Relaxed structures: P-3m1 MgCl2(0001) on Pnma SnSe(100)

7 cells of MgCl2(0001) on 4 of SnSe(100), with [1-540] along [001]; the film is strained by −0.7% and −3.6% in the plane and +2.9% along its normal. The learned potential PET-MAD placed the film on the substrate, for up to three pairs of terminations. DFT then relaxed up to 6 Å on each side of the interface, with the rest of the substrate held and the rest of the film rigid, and the same atoms of each slab alone.

The interface (56 Cl, 28 Mg, 32 Se and 32 Sn atoms), relaxed in r2SCAN+rVV10:
148
Lattice="0 9.2161 0 -8.2244 -4.6081 0 0 0 57.6" pbc="T T F"
Sn -5.156 -0.482 6.705
Sn -1.044 -0.482 6.705
Sn -5.156 4.126 6.705
Sn -1.044 4.126 6.705
Se -7.212 -2.338 7.01
Se -7.212 2.27 7.01
Se -3.1 2.27 7.01
Se -3.1 6.878 7.01
Se -5.158 -0.033 9.407
Se -1.046 -0.033 9.407
Se -5.158 4.575 9.407
Se -1.046 4.575 9.407
Sn -7.215 -2.798 9.71
Sn -7.215 1.81 9.71
Sn -3.103 1.81 9.71
Sn -3.103 6.418 9.71
Sn -5.14 -1.739 12.469
Sn -5.14 2.869 12.469
Sn -1.028 2.869 12.469
Sn -1.028 7.477 12.469
Se -7.196 0.089 12.805
Se -3.084 0.089 12.805
Se -7.196 4.697 12.805
Se -3.084 4.697 12.805
Se -5.14 -2.216 15.194
Se -5.14 2.393 15.194
Se -1.028 2.393 15.194
Se -1.028 7.001 15.194
Sn -7.196 0.565 15.529
Sn -3.084 0.565 15.529
Sn -7.196 5.173 15.529
Sn -3.084 5.173 15.529
Sn -5.14 -0.565 18.212
Sn -1.028 -0.565 18.212
Sn -5.14 4.043 18.212
Sn -1.028 4.043 18.212
Se -7.196 -2.393 18.548
Se -7.196 2.215 18.548
Se -3.084 2.216 18.548
Se -3.084 6.824 18.548
Se -5.14 -0.089 20.937
Se -1.028 -0.089 20.937
Se -5.14 4.52 20.937
Se -1.028 4.519 20.937
Sn -7.196 -2.869 21.272
Sn -7.196 1.739 21.272
Sn -3.084 1.739 21.272
Sn -3.084 6.347 21.272
Sn -5.127 -1.799 24.019
Sn -5.131 2.804 24.018
Sn -1.018 2.809 24.013
Sn -1.017 7.412 24.024
Se -7.184 0.05 24.288
Se -3.069 0.048 24.297
Se -7.184 4.655 24.299
Se -3.074 4.657 24.289
Se -5.128 -2.25 26.726
Se -5.127 2.354 26.724
Se -1.01 2.364 26.722
Se -1.019 6.957 26.729
Sn -7.187 0.485 26.967
Sn -3.063 0.5 26.974
Sn -7.182 5.104 26.976
Sn -3.082 5.09 26.967
Cl -7.66 -1.545 30.313
Cl -4.145 -0.887 30.323
Cl -0.626 -0.227 30.313
Cl -6.492 1.756 30.323
Cl -2.968 2.412 30.305
Cl -5.309 5.04 30.313
Cl -1.778 5.701 30.33
Mg -5.712 -2.193 31.717
Mg -8.054 0.438 31.727
Mg -4.533 1.101 31.716
Mg -1.012 1.759 31.705
Mg -6.889 3.737 31.716
Mg -3.359 4.39 31.718
Mg -2.188 7.685 31.725
Cl -7.283 -3.5 33.113
Cl -6.103 -0.209 33.12
Cl -2.58 0.455 33.116
Cl -4.931 3.083 33.114
Cl -1.406 3.735 33.116
Cl -3.757 6.371 33.119
Cl -0.23 7.035 33.12
Cl -7.687 -1.495 36.228
Cl -4.162 -0.837 36.228
Cl -0.638 -0.178 36.228
Cl -6.512 1.797 36.228
Cl -2.987 2.455 36.228
Cl -5.337 5.088 36.228
Cl -1.812 5.747 36.228
Mg -5.733 -2.146 37.627
Mg -8.083 0.487 37.627
Mg -4.558 1.146 37.627
Mg -1.033 1.804 37.627
Mg -6.908 3.779 37.627
Mg -3.383 4.437 37.627
Mg -2.208 7.729 37.627
Cl -7.303 -3.455 39.026
Cl -6.128 -0.163 39.026
Cl -2.603 0.495 39.026
Cl -4.953 3.128 39.026
Cl -1.428 3.786 39.026
Cl -3.778 6.42 39.026
Cl -0.254 7.078 39.026
Cl -7.687 -1.495 42.239
Cl -4.162 -0.837 42.239
Cl -0.638 -0.178 42.239
Cl -6.512 1.797 42.239
Cl -2.987 2.455 42.239
Cl -5.337 5.088 42.239
Cl -1.812 5.747 42.239
Mg -5.733 -2.146 43.638
Mg -8.083 0.487 43.638
Mg -4.558 1.146 43.638
Mg -1.033 1.804 43.638
Mg -6.908 3.779 43.638
Mg -3.383 4.437 43.638
Mg -2.208 7.729 43.638
Cl -7.303 -3.455 45.037
Cl -6.128 -0.163 45.037
Cl -2.603 0.495 45.037
Cl -4.953 3.128 45.037
Cl -1.428 3.786 45.037
Cl -3.778 6.42 45.037
Cl -0.254 7.078 45.037
Cl -7.713 -1.446 48.132
Cl -4.188 -0.787 48.132
Cl -0.663 -0.129 48.132
Cl -6.538 1.846 48.132
Cl -3.013 2.504 48.132
Cl -5.363 5.137 48.132
Cl -1.838 5.796 48.132
Mg -5.759 -2.098 49.525
Mg -8.109 0.535 49.525
Mg -4.584 1.193 49.525
Mg -1.06 1.852 49.525
Mg -6.934 3.827 49.525
Mg -3.409 4.485 49.525
Mg -2.235 7.776 49.525
Cl -7.327 -3.406 50.929
Cl -6.152 -0.115 50.929
Cl -2.627 0.543 50.929
Cl -4.977 3.177 50.929
Cl -1.452 3.835 50.929
Cl -3.802 6.468 50.929
Cl -0.277 7.126 50.929

The strained slab of P-3m1 MgCl2(0001) alone (56 Cl and 28 Mg atoms), relaxed in r2SCAN+rVV10:
84
Lattice="0 9.2161 0 -8.2244 -4.6081 0 0 0 33.6" pbc="T T F"
Cl -7.661 -1.538 6.505
Cl -4.136 -0.881 6.505
Cl -0.61 -0.222 6.503
Cl -6.485 1.754 6.505
Cl -2.96 2.411 6.504
Cl -5.311 5.044 6.505
Cl -1.785 5.702 6.505
Mg -5.706 -2.187 7.91
Mg -8.056 0.445 7.911
Mg -4.532 1.104 7.91
Mg -1.007 1.762 7.91
Mg -6.883 3.737 7.91
Mg -3.358 4.396 7.91
Mg -2.181 7.686 7.91
Cl -7.275 -3.496 9.303
Cl -6.101 -0.206 9.306
Cl -2.577 0.452 9.304
Cl -4.927 3.085 9.304
Cl -1.402 3.742 9.303
Cl -3.751 6.378 9.305
Cl -0.227 7.034 9.305
Cl -7.687 -1.481 12.396
Cl -4.162 -0.823 12.396
Cl -0.637 -0.165 12.396
Cl -6.512 1.81 12.396
Cl -2.987 2.469 12.396
Cl -5.337 5.102 12.396
Cl -1.812 5.76 12.396
Mg -5.732 -2.132 13.795
Mg -8.082 0.501 13.795
Mg -4.557 1.159 13.795
Mg -1.033 1.817 13.795
Mg -6.907 3.792 13.795
Mg -3.382 4.451 13.795
Mg -2.207 7.742 13.795
Cl -7.303 -3.441 15.193
Cl -6.128 -0.15 15.193
Cl -2.603 0.508 15.193
Cl -4.953 3.142 15.193
Cl -1.428 3.8 15.193
Cl -3.778 6.433 15.193
Cl -0.253 7.091 15.193
Cl -7.687 -1.481 18.407
Cl -4.162 -0.823 18.407
Cl -0.637 -0.165 18.407
Cl -6.512 1.81 18.407
Cl -2.987 2.469 18.407
Cl -5.337 5.102 18.407
Cl -1.812 5.76 18.407
Mg -5.732 -2.132 19.806
Mg -8.082 0.501 19.806
Mg -4.557 1.159 19.806
Mg -1.033 1.817 19.806
Mg -6.907 3.792 19.806
Mg -3.382 4.451 19.806
Mg -2.207 7.742 19.806
Cl -7.303 -3.441 21.205
Cl -6.128 -0.15 21.205
Cl -2.603 0.508 21.205
Cl -4.953 3.142 21.205
Cl -1.428 3.8 21.205
Cl -3.778 6.433 21.205
Cl -0.253 7.091 21.205
Cl -7.712 -1.432 24.3
Cl -4.187 -0.774 24.3
Cl -0.663 -0.116 24.3
Cl -6.537 1.859 24.3
Cl -3.013 2.518 24.3
Cl -5.362 5.151 24.3
Cl -1.838 5.809 24.3
Mg -5.759 -2.085 25.692
Mg -8.109 0.549 25.692
Mg -4.584 1.207 25.692
Mg -1.059 1.865 25.692
Mg -6.934 3.84 25.692
Mg -3.409 4.498 25.692
Mg -2.234 7.79 25.692
Cl -7.326 -3.393 27.096
Cl -6.151 -0.101 27.096
Cl -2.627 0.557 27.096
Cl -4.976 3.19 27.096
Cl -1.452 3.848 27.096
Cl -3.802 6.481 27.096
Cl -0.277 7.14 27.096
